Relaxed crystal structures

CsFeO2 (Cc), relaxed in PBE+U:
{"group": "Cc", "cell": {"a": 10.351, "b": 6.001, "c": 11.958, "beta": 124.87}, "sites": [["Cs", "4a", 0.7917, -0.0173, 0.1875], ["Cs", "4a", 0.5416, 0.0167, 0.8125], ["Fe", "4a", 0.0441, -0.0022, 0.0633], ["Fe", "4a", 0.2939, -0.0062, 0.9393], ["O", "4a", 0.2061, 0.0146, 0.2511], ["O", "4a", 0.1329, 0.0518, 0.9647], ["O", "4a", 0.8882, 0.2145, 0.0166], ["O", "4a", 0.9526, 0.7124, 0.0241]]}
